Relaxed structures: K(110) on Ta-ended TaN(10−11) (tungsten carbide structure)

The metal film is strained to fit the substrate, and the learned potential PET-MAD placed it. DFT then relaxed the substrate's upper half and the film's two nearest planes, with the rest of the film rigid.

The strained film alone (24 K atoms), relaxed in r2SCAN+rVV10:
24
Lattice="-0.0704 -10.949 0 11.2803 -2.7372 0 0 0 33.2193" pbc="T T F"
K 10.966 -11.347 16.515
K 6.937 -8.663 16.528
K 10.729 -5.944 16.528
K 3.35 -5.677 16.546
K 7.212 -3.018 16.497
K 3.253 -11.569 16.554
K 6.957 -11.357 20.248
K 3.231 -8.602 20.174
K 10.722 -8.631 20.227
K 6.996 -5.825 20.198
K 10.795 -3.14 20.234
K 3.223 -3.146 20.32
K 3.272 -11.338 23.96
K 10.803 -11.338 23.96
K 7.055 -8.601 23.96
K 3.307 -5.863 23.96
K 10.839 -5.863 23.96
K 7.09 -3.126 23.96
K 7.037 -11.338 27.709
K 3.289 -8.601 27.709
K 10.821 -8.601 27.709
K 7.073 -5.863 27.709
K 3.324 -3.126 27.709
K 10.856 -3.126 27.709

The substrate's slab alone (55 N and 55 Ta atoms), relaxed in r2SCAN+rVV10:
110
Lattice="-0.0704 -10.949 0 11.2803 -2.7372 0 0 0 33.2193" pbc="T T F"
N 4.998 -11.319 5.5
N 9.106 -11.319 5.5
N 1.934 -8.582 5.5
N 6.042 -8.582 5.5
N 10.151 -8.582 5.5
N 2.979 -5.844 5.5
N 7.087 -5.844 5.5
N 11.195 -5.844 5.5
N 4.024 -3.107 5.5
N 8.132 -3.107 5.5
N 0.96 -0.37 5.5
Ta 7.234 -12.172 5.764
Ta 0.062 -9.435 5.764
Ta 4.171 -9.435 5.764
Ta 8.279 -9.435 5.764
Ta 1.107 -6.698 5.764
Ta 5.215 -6.698 5.764
Ta 9.324 -6.698 5.764
Ta 2.152 -3.961 5.764
Ta 6.26 -3.961 5.764
Ta 10.368 -3.961 5.764
Ta 3.197 -1.223 5.764
N 10.267 -13.329 7.324
N 3.095 -10.591 7.324
N 7.203 -10.591 7.324
N 0.032 -7.854 7.324
N 4.14 -7.854 7.324
N 8.248 -7.854 7.324
N 1.076 -5.117 7.324
N 5.184 -5.117 7.324
N 9.293 -5.117 7.324
N 2.121 -2.38 7.324
N 6.229 -2.38 7.324
Ta 5.143 -11.372 7.636
Ta 9.251 -11.372 7.636
Ta 2.079 -8.635 7.636
Ta 6.188 -8.635 7.636
Ta 10.296 -8.635 7.636
Ta 3.124 -5.898 7.636
Ta 7.232 -5.898 7.636
Ta 0.06 -3.161 7.636
Ta 4.169 -3.161 7.636
Ta 8.277 -3.16 7.636
Ta 1.105 -0.423 7.636
N 8.252 -12.557 9.235
N 1.08 -9.82 9.235
N 5.188 -9.82 9.235
N 9.297 -9.82 9.235
N 2.125 -7.083 9.235
N 6.233 -7.083 9.235
N 10.341 -7.083 9.235
N 3.169 -4.346 9.235
N 7.278 -4.346 9.235
N 0.106 -1.608 9.235
N 4.214 -1.608 9.235
Ta 10.306 -13.341 9.552
Ta 3.134 -10.604 9.552
Ta 7.242 -10.604 9.552
Ta 0.071 -7.867 9.552
Ta 4.179 -7.867 9.552
Ta 8.287 -7.867 9.552
Ta 1.115 -5.13 9.552
Ta 5.223 -5.13 9.552
Ta 9.332 -5.13 9.552
Ta 2.16 -2.392 9.552
Ta 6.268 -2.392 9.552
N 6.248 -11.792 11.167
N 10.357 -11.792 11.167
N 3.185 -9.055 11.167
N 7.293 -9.055 11.167
N 0.121 -6.318 11.167
N 4.23 -6.318 11.167
N 8.338 -6.318 11.167
N 1.166 -3.58 11.167
N 5.274 -3.58 11.167
N 9.383 -3.58 11.167
N 2.211 -0.843 11.167
Ta 8.292 -12.572 11.458
Ta 1.12 -9.835 11.458
Ta 5.229 -9.835 11.458
Ta 9.337 -9.835 11.458
Ta 2.165 -7.097 11.458
Ta 6.273 -7.097 11.458
Ta 10.382 -7.097 11.458
Ta 3.21 -4.36 11.458
Ta 7.318 -4.36 11.458
Ta 0.146 -1.623 11.458
Ta 4.254 -1.623 11.458
N 4.27 -11.036 12.994
N 8.378 -11.036 12.994
N 1.206 -8.299 12.994
N 5.314 -8.299 12.994
N 9.423 -8.299 12.994
N 2.251 -5.562 12.994
N 6.359 -5.562 12.994
N 10.467 -5.562 12.994
N 3.295 -2.825 12.994
N 7.404 -2.825 12.994
N 0.232 -0.087 12.994
Ta 6.269 -11.799 13.332
Ta 10.377 -11.799 13.332
Ta 3.205 -9.062 13.332
Ta 7.313 -9.062 13.332
Ta 0.141 -6.325 13.332
Ta 4.25 -6.325 13.332
Ta 8.358 -6.325 13.332
Ta 1.186 -3.588 13.332
Ta 5.294 -3.588 13.332
Ta 9.403 -3.588 13.332
Ta 2.231 -0.85 13.332

The strained film alone (24 K atoms), relaxed in r2SCAN+rVV10:
24
Lattice="-0.0704 -10.949 0 11.2803 -2.7372 0 0 0 33.2193" pbc="T T F"
K 3.48 -10.866 15.433
K 11.012 -10.866 15.433
K 7.263 -8.129 15.433
K 3.515 -5.392 15.433
K 11.047 -5.392 15.433
K 7.298 -2.654 15.433
K 10.994 -13.603 19.182
K 7.246 -10.866 19.182
K 3.497 -8.129 19.182
K 11.029 -8.129 19.182
K 7.281 -5.392 19.182
K 3.532 -2.654 19.182
K 3.48 -10.866 22.93
K 11.012 -10.866 22.93
K 7.263 -8.129 22.93
K 3.515 -5.392 22.93
K 11.047 -5.392 22.93
K 7.298 -2.654 22.93
K 10.994 -13.603 26.679
K 7.246 -10.866 26.679
K 3.497 -8.129 26.679
K 11.029 -8.129 26.679
K 7.281 -5.392 26.679
K 3.532 -2.654 26.679
